Relaxed structures: Zn0.625Cd0.375S0.125Se0.875/ZnSe on GaAs(110)

Each layer is strained to the substrate's lattice, and an alloy is one quasirandom cell.

Bulk Zn0.625Cd0.375S0.125Se0.875, strained in its (110) plane (6 Cd, 2 S, 14 Se and 10 Zn atoms), relaxed in r2SCAN+rVV10:
32
Lattice="7.9917 0 0 0 11.302 0 0 0 8.3655" pbc="T T T"
Se 5.983 4.301 0.927
Se 2.02 9.964 0.908
Zn 0.036 0.076 1.001
Zn 3.945 0.189 1.007
Se 2.016 4.19 1.044
Zn 0.039 5.593 1.016
Zn 3.963 5.617 1.016
Se 5.962 10.107 1.039
Se 0.117 1.426 3.02
S 3.877 1.419 3.005
Zn 2.067 2.852 3.088
Cd 5.937 2.875 3.108
Se 0.003 6.79 3.148
Se 3.992 6.802 3.142
Cd 1.997 8.482 3.074
Cd 5.993 8.462 3.071
Se 2.022 4.103 5.229
Se 5.952 9.918 5.215
Cd 0.05 0.124 5.273
Cd 3.934 0.246 5.259
Zn 0.04 5.548 5.28
Zn 3.961 5.591 5.274
Se 2.034 9.765 5.343
Se 5.977 4.222 5.36
Se 0.111 6.927 7.33
Se 3.896 6.93 7.332
S 3.985 1.54 7.446
Se 0.002 1.558 7.44
Zn 5.915 2.841 7.368
Zn 2.067 2.861 7.363
Zn 2.01 8.439 7.359
Cd 5.997 8.469 7.365

A superlattice of the two layers (12 Cd, 4 S, 60 Se and 52 Zn atoms), relaxed in r2SCAN:
128
Lattice="7.9917 0 0 0 11.302 0 0 0 32.6964" pbc="T T T"
Se 5.99 4.287 0.882
Zn 0.015 0.039 0.97
Se 2.01 4.204 1.019
Zn 0.025 5.615 1.031
Zn 3.975 5.632 0.994
Se 2.011 9.95 0.969
Se 5.976 9.996 0.954
Zn 3.971 0.102 1.067
Se 0.112 1.41 2.974
S 3.897 1.408 3.006
Cd 6.003 8.423 3.04
Zn 2.071 2.834 3.054
Cd 5.95 2.882 3.083
Cd 2.004 8.431 3.104
Se 0.007 6.754 3.184
Se 4.004 6.76 3.151
Cd 0.057 0.11 5.237
Se 2.03 4.058 5.219
Se 5.963 9.893 5.175
Cd 3.948 0.226 5.255
Zn 0.053 5.51 5.303
Zn 3.968 5.543 5.278
Se 5.989 4.186 5.362
Se 2.043 9.752 5.351
Se 0.124 6.903 7.334
Se 3.908 6.898 7.327
Cd 6.006 8.445 7.328
Se 0.013 1.523 7.423
S 4.002 1.509 7.447
Zn 2.081 2.823 7.356
Zn 5.93 2.814 7.375
Zn 2.026 8.412 7.357
Zn 0.047 0.043 9.349
Se 5.994 4.273 9.3
Se 2.034 9.932 9.278
Zn 3.962 0.153 9.368
Se 2.027 4.161 9.399
Zn 0.049 5.566 9.382
Zn 3.973 5.592 9.387
Se 5.976 10.068 9.386
Se 0.133 1.384 11.378
S 3.897 1.391 11.358
Zn 2.081 2.813 11.435
Cd 6.008 8.441 11.435
Cd 5.962 2.842 11.483
Se 0.017 6.767 11.505
Se 4.004 6.781 11.506
Cd 2.009 8.464 11.458
Cd 3.944 0.233 13.616
Se 2.033 4.051 13.582
Zn 0.054 5.496 13.611
Zn 3.97 5.538 13.616
Se 5.965 9.907 13.576
Cd 0.063 0.115 13.655
Se 2.045 9.751 13.727
Se 5.99 4.175 13.75
Se 0.115 6.89 15.636
Zn 2.076 2.84 15.742
Se 3.907 6.892 15.659
Zn 2.014 8.401 15.733
Cd 6.006 8.431 15.706
Se 0.007 1.533 15.838
S 3.998 1.514 15.81
Zn 5.925 2.837 15.799
Zn 3.973 0.088 17.673
Zn 0.019 5.627 17.719
Zn 3.979 5.643 17.748
Se 2.012 9.904 17.675
Zn 0.027 0.036 17.755
Se 2.009 4.224 17.756
Se 5.986 4.263 17.771
Se 5.984 10 17.801
Se 3.984 1.43 19.73
Zn 5.989 2.833 19.748
Se 3.992 7.103 19.709
Se 7.987 7.1 19.686
Zn 1.996 8.517 19.699
Zn 5.987 8.518 19.74
Se 0.004 1.433 19.764
Zn 1.995 2.839 19.763
Zn 3.981 0.012 21.723
Zn 7.983 0.015 21.747
Se 1.987 4.286 21.731
Se 5.984 4.276 21.722
Zn 3.987 5.692 21.714
Zn 7.978 5.698 21.703
Se 1.985 9.905 21.714
Se 5.984 9.91 21.748
Se 3.981 1.442 23.714
Se 7.98 1.447 23.726
Zn 1.986 2.86 23.722
Zn 5.978 2.855 23.712
Se 3.982 7.09 23.723
Se 7.977 7.09 23.72
Zn 1.983 8.498 23.715
Zn 5.978 8.499 23.739
Zn 3.979 0.035 25.719
Zn 7.979 0.031 25.717
Se 1.984 4.266 25.724
Se 5.978 4.267 25.706
Zn 3.979 5.675 25.718
Zn 7.977 5.675 25.72
Se 1.984 9.92 25.707
Se 5.978 9.925 25.722
Se 3.979 1.443 27.723
Se 7.978 1.447 27.709
Zn 1.982 2.862 27.727
Zn 5.978 2.856 27.699
Se 3.98 7.09 27.714
Se 7.978 7.09 27.72
Zn 1.983 8.499 27.696
Zn 5.978 8.498 27.706
Zn 3.98 0.012 29.714
Zn 7.977 0.014 29.688
Se 1.983 4.284 29.721
Se 5.982 4.285 29.681
Zn 3.982 5.694 29.725
Zn 7.977 5.702 29.742
Se 1.983 9.909 29.69
Se 5.981 9.906 29.698
Zn 5.984 2.83 31.638
Se 3.985 1.437 31.704
Se 7.986 1.439 31.667
Zn 1.99 2.839 31.692
Se 3.984 7.102 31.733
Zn 1.994 8.515 31.691
Zn 5.982 8.516 31.71
Se 7.99 7.102 31.764
